Relaxed crystal structures

Ca4As3 (Pbam), relaxed in r2SCAN+rVV10:
{"group": "Pbam", "cell": {"a": 11.48, "b": 12.018, "c": 10.346}, "sites": [["Ca", "4e", 0, 0, 0.1852], ["Ca", "4g", 0.1014, 0.2929, 0], ["Ca", "4g", 0.2261, 0.5766, 0], ["Ca", "4h", 0.1247, 0.1365, 0.5], ["Ca", "8i", 0.0938, 0.7357, 0.2725], ["Ca", "8i", 0.1762, 0.4338, 0.3235], ["As", "4f", 0, 0.5, 0.1218], ["As", "4g", 0.1394, 0.8571, 0], ["As", "4h", 0.0388, 0.5975, 0.5], ["As", "4h", 0.1354, 0.8864, 0.5], ["As", "8i", 0.1631, 0.1763, 0.2335]]}
